Relaxed surfaces of AsBiO3 (P-1)

Miller indices refer to the conventional cell with roughly a = 5.5 Å, b = 8.5 Å, c = 23.2 Å, alpha = 90.2°, beta = 116.4°, gamma = 89.4°. A slab's termination, or an adsorbate's site, needn't be the most stable one. Unless it was free, the lattice is the bulk crystal's, which may come from another functional.

A (010) slab (24 As, 24 Bi and 72 O atoms), relaxed in r2SCAN with the first 59 atoms held:
120
Lattice="5.4769 0 0 -0.9048 20.7873 0 0 0 30.3448" pbc="T T F"
As 3.725 2.265 11.574
O -0.066 8.4 11.552
O 3.442 15.355 11.589
As 1.541 9.18 11.676
As -0.445 16.142 11.738
Bi 2.343 5.377 12.468
Bi 0.349 12.244 12.539
O 4.616 1.058 12.615
O 2.477 7.933 12.618
O 0.487 14.891 12.647
Bi 3.661 19.083 12.687
O 2.995 3.256 12.885
O 0.271 3.67 12.879
O 1.006 10.2 13.047
O 3.737 10.591 12.986
O 1.748 17.535 13.148
O 4.472 17.12 13.154
Bi 1.083 1.708 13.346
O 4.256 5.9 13.386
O 2.266 12.858 13.416
O 0.128 19.733 13.418
Bi 4.394 8.546 13.495
Bi 2.4 15.413 13.565
As 5.188 4.649 14.295
O 1.301 5.436 14.445
As 3.202 11.61 14.357
O 4.809 12.391 14.481
As 1.019 18.525 14.459
O 2.569 19.473 14.594
Bi 3.505 0.912 15.75
O -0.002 1.884 15.801
O 3.051 8.975 15.796
O 1.14 15.809 15.815
As 1.449 8.158 15.943
As -0.491 15.024 15.982
O 2.425 2.575 16.791
Bi 2.644 5.093 16.793
Bi 0.752 11.971 16.814
O 0.527 9.405 16.864
O 4.114 16.217 16.971
O 1.561 0.167 17.079
O 4.752 6.801 17.228
O 2.812 13.618 17.239
As 3.956 18.908 17.19
O 2.017 7.175 17.315
O 0.077 13.992 17.326
As 0.873 1.884 17.364
O 3.267 20.626 17.475
O 0.715 4.575 17.582
Bi 4.077 8.821 17.739
O 4.302 11.388 17.69
Bi 2.184 15.699 17.761
O 2.404 18.217 17.762
As -0.157 5.768 18.571
As 3.38 12.635 18.611
O 3.689 4.983 18.739
O 1.778 11.817 18.758
O -0.646 18.909 18.752
Bi 1.323 19.881 18.803
Bi 3.334 0.992 7.237
O 0.952 15.916 7.317
O 5.177 2.035 7.367
As 1.392 8.295 7.371
O 2.87 9.253 7.37
As -0.573 15.034 7.389
O 2.275 2.603 8.115
Bi 2.612 5.279 8.253
O 0.382 9.458 8.275
Bi 0.725 12.055 8.298
O 3.934 16.212 8.302
O 1.357 0.254 8.53
As 3.753 18.932 8.574
O 4.599 6.839 8.672
O 2.668 13.584 8.664
As 0.711 1.989 8.817
O 1.906 7.266 8.776
O -0.055 14.013 8.818
O 3.055 20.654 8.942
O 0.686 4.675 8.999
Bi 2.031 15.739 9.136
Bi 3.969 8.961 9.186
O 4.279 11.436 9.195
O 2.215 18.247 9.159
As -0.238 5.833 9.985
O 3.61 4.972 10.114
As 3.304 12.685 10.052
O -0.81 18.876 10.084
O 1.713 11.784 10.175
Bi 1.14 19.904 10.209
O 2.181 1.318 11.444
O 2.303 1.289 20.194
As 3.851 2.288 20.228
O 0.016 8.381 20.176
O 3.511 15.32 20.216
As 1.615 9.24 20.261
As -0.387 16.21 20.334
Bi 2.414 5.427 21.076
Bi 0.364 12.319 21.112
O 4.831 1.104 21.192
O 2.588 8.007 21.173
O 0.582 14.946 21.183
Bi 3.774 19.216 21.345
O 3.11 3.273 21.529
O 0.422 3.728 21.51
O 3.798 10.643 21.536
O 1.032 10.224 21.622
O 4.48 17.127 21.739
O 1.769 17.541 21.657
Bi 1.256 1.776 22.014
O 4.313 5.946 21.981
Bi 4.493 8.612 22.027
O 2.254 12.882 22.013
Bi 2.486 15.474 22.07
O 0.242 19.751 22.093
As -0.153 4.773 22.899
O 1.33 5.707 22.931
As 3.262 11.689 22.92
O 4.747 12.633 22.933
As 1.188 18.543 23.056
O 2.7 19.447 23.174

A (011) slab (24 As, 24 Bi and 72 O atoms), relaxed in r2SCAN with the first 80 atoms held:
120
Lattice="5.4769 0 0 -0.8192 22.4673 0 0 0 33.2902" pbc="T T F"
O -0.582 18.485 11.428
As 4.861 3.075 11.463
As 3.288 17.715 11.61
As -0.405 21.491 11.818
Bi 4.479 14.553 11.973
Bi 2.429 11.232 12.225
O 5.019 0.502 12.281
O 3.308 2.653 12.254
Bi 2.228 4.587 12.587
As 3.81 8.013 12.578
O 2.26 7.085 12.812
O 0.258 3.668 12.908
O 4.341 12.063 12.876
Bi 3.089 0.322 13.208
O 0.356 9.808 13.253
O 3.081 9.427 13.415
O 2.898 20.666 13.514
O 0.162 21.045 13.453
Bi 0.837 18.981 13.746
O 3.136 15.823 13.94
O 4.701 7.29 13.999
O 1.387 12.035 14.032
As -0.204 11.25 14.192
Bi 1.168 8.169 14.429
As 1.534 15.122 14.386
O 0.612 16.625 14.765
O 4.388 18.773 14.777
Bi 4.651 4.762 15.113
As 3.466 20.276 15.157
As 0.546 1.681 15.351
O 4.432 0.896 15.511
O 1.118 5.641 15.544
O 1.863 19.576 15.603
Bi 4.163 16.417 15.796
O 2.102 14.733 16.028
O 2.738 3.504 16.127
O 4.838 14.354 16.09
O -0.014 3.123 16.29
Bi 2.73 12.609 16.335
O 0.084 9.263 16.634
O 1.478 0.868 16.666
O 3.559 5.846 16.731
As 2.009 4.918 16.964
Bi 3.591 8.344 16.956
Bi 3.39 1.699 17.318
O 2.511 10.278 17.288
O 0.801 12.429 17.261
Bi 0.521 20.845 17.569
As -0.072 13.908 17.724
As 1.712 17.683 17.933
As 0.958 9.856 18.08
O 0.105 16.914 18.115
O 2.437 21.745 18.148
O 3.775 13.245 18.177
O 1.647 8.159 18.468
O 3.908 19.485 18.611
O 1.177 19.146 18.815
O 4.258 8.005 18.958
O 2.13 2.919 19.249
As 4.946 6.308 19.346
O 2.648 16.886 19.278
O -0.497 21.718 19.311
As 3.373 20.948 19.493
As 0.499 2.256 19.701
Bi 4.565 17.786 19.856
O 3.394 5.885 20.138
Bi 2.515 14.464 20.108
O 5.104 3.735 20.165
Bi 2.314 7.819 20.47
As 3.896 11.246 20.462
O 2.345 10.318 20.695
O 0.344 6.901 20.791
O 4.427 15.296 20.76
Bi 3.175 3.555 21.091
O 0.442 13.041 21.136
O 1.067 1.81 21.336
O 3.167 12.66 21.299
O 3.802 1.431 21.398
Bi 0.923 22.214 21.629
O 3.222 19.055 21.823
Bi 4.695 1.207 7.116
O 1.088 2.133 7.515
As -0.35 20.602 7.493
O 3.661 19.737 7.893
O 2.754 0.076 8.131
O 4.594 22.106 8.379
O 3.633 2.443 8.467
O -0.001 6.134 8.784
O 0.686 19.929 8.789
As 2.076 1.584 8.885
Bi 3.578 5.222 9.015
Bi 2.57 20.84 9.434
O 2.512 7.01 9.482
Bi 0.404 17.604 9.742
As 1.581 14.384 10.075
As 0.935 6.643 10.195
O 2.322 18.459 10.297
O 0.1 13.513 10.424
O 1.466 4.938 10.649
O 3.837 16.269 10.716
O 1.073 15.868 10.972
O 4.114 4.741 11.055
O 2.61 13.598 11.362
O 1.213 22.155 11.382
O 4.827 10.551 21.82
O 1.461 15.288 21.888
As -0.106 14.508 22.075
Bi 1.252 11.414 22.224
As 1.601 18.34 22.258
O 0.644 19.815 22.58
O 4.508 22.012 22.67
As 4.32 0.993 23.069
O 2.842 0.11 23.444
Bi 4.21 19.681 23.619
O 2.174 18.064 23.926
O -0.604 17.618 23.99
Bi 2.786 16.056 24.437
O 0.915 15.897 25.406
As -0.067 17.335 25.723
O 3.863 16.592 26.16

A (01-1) slab (24 As, 24 Bi and 72 O atoms), relaxed in r2SCAN with the first 80 atoms held:
120
Lattice="5.4769 0 0 -0.9904 22.4642 0 0 0 33.4082" pbc="T T F"
O 3.518 5.669 11.539
O 0.356 10.471 11.482
As 5.149 6.459 11.682
As 3.639 2.642 11.764
Bi 3.906 9.599 12.07
O -0.043 21.335 12.211
O 4.53 1.13 12.268
Bi 0.58 12.865 12.409
As 0.848 19.823 12.715
As -0.662 16.006 12.797
O 0.968 16.795 12.94
O 4.131 11.993 12.998
Bi 0.997 1.454 13.192
O 2.398 20.648 13.2
O 2.91 3.061 13.352
O 2.641 14.227 13.426
O 0.185 3.447 13.504
O -0.095 14.541 13.649
Bi 2.258 5.182 13.771
O -0.152 8.326 14.07
O 1.607 11.985 14.149
O 3.943 16.734 14.165
As 3.209 12.797 14.323
As 1.456 9.001 14.48
Bi 2.013 15.955 14.699
O 4.17 5.317 14.819
O 2.392 7.49 14.879
Bi 2.429 22.269 15.114
As 5.102 3.815 15.185
As 3.785 19.141 15.388
O 5.39 0.685 15.53
O 1.216 4.487 15.622
O 2.232 18.284 15.655
Bi 4.308 7.725 15.923
O 0.92 9.425 16.136
O 0.486 21.076 16.061
O 3.652 9.809 16.228
O 3.096 20.622 16.303
Bi 0.264 11.509 16.441
O 2.34 0.95 16.708
O 3.357 14.747 16.742
O -0.818 18.549 16.833
As 0.787 0.093 16.976
As -0.53 15.419 17.179
Bi 1.152 19.429 17.249
O 2.181 11.744 17.485
O 0.402 13.917 17.545
Bi 2.559 3.279 17.665
As 3.117 10.233 17.883
As 1.363 6.437 18.041
O 0.629 2.5 18.199
O 2.965 7.249 18.215
O 4.724 10.908 18.294
Bi 2.314 14.052 18.593
O 4.667 4.694 18.715
O 1.931 5.007 18.937
O 4.387 15.787 18.86
O 1.662 16.173 19.011
Bi 3.575 17.781 19.172
O 1.184 21.051 19.163
O 3.604 2.439 19.424
O 0.441 7.241 19.366
As 5.234 3.229 19.566
As 2.734 21.876 19.648
Bi 3.992 6.369 19.955
O 0.042 18.104 20.095
O 3.625 20.364 20.153
Bi 0.666 9.635 20.293
As 0.933 16.593 20.6
As 4.9 12.775 20.682
O 1.054 13.565 20.824
O 4.217 8.763 20.882
O 2.483 17.418 21.085
Bi 0.092 20.688 21.076
O 2.005 22.295 21.237
O 2.726 10.997 21.311
O 0.271 0.217 21.388
O -0.009 11.31 21.533
Bi 2.343 1.952 21.655
O -0.066 5.096 21.954
Bi 3.258 3.164 7.281
As 4.488 0.055 7.434
O 1.951 21.735 7.631
O 5.107 4.078 7.806
O 1.289 1.954 8.144
O 3.928 1.522 8.433
O 2.193 4.261 8.752
O 3.252 17.888 8.81
O 4.419 21.841 8.786
As 0.614 3.391 9.11
As -0.666 18.619 9.173
Bi 1.895 0.208 9.264
O 0.288 17.206 9.672
Bi 2.516 6.564 9.855
As 1.34 9.734 10.173
O 0.587 5.757 10.335
O 2.835 10.601 10.501
Bi 2.179 17.412 10.589
O 4.554 7.892 10.811
O 4.257 19.065 10.897
O 1.855 8.254 11.085
O 1.576 19.448 11.108
O 2.096 1.826 11.289
Bi 3.476 21.015 11.263
O 1.71 8.745 22.002
O 3.999 13.479 22.051
As 3.285 9.516 22.218
As 1.565 5.761 22.387
Bi 2.093 12.662 22.453
O 4.23 2.091 22.695
O 2.529 4.275 22.691
As 5.234 0.63 23.082
O 1.236 1.477 23.476
Bi 4.446 4.411 23.732
O 1.014 6.009 24.073
O 3.788 6.462 24.148
Bi 0.393 8.005 24.614
O 2.265 8.16 25.583
As 3.246 6.717 25.884
O 4.795 7.454 26.33
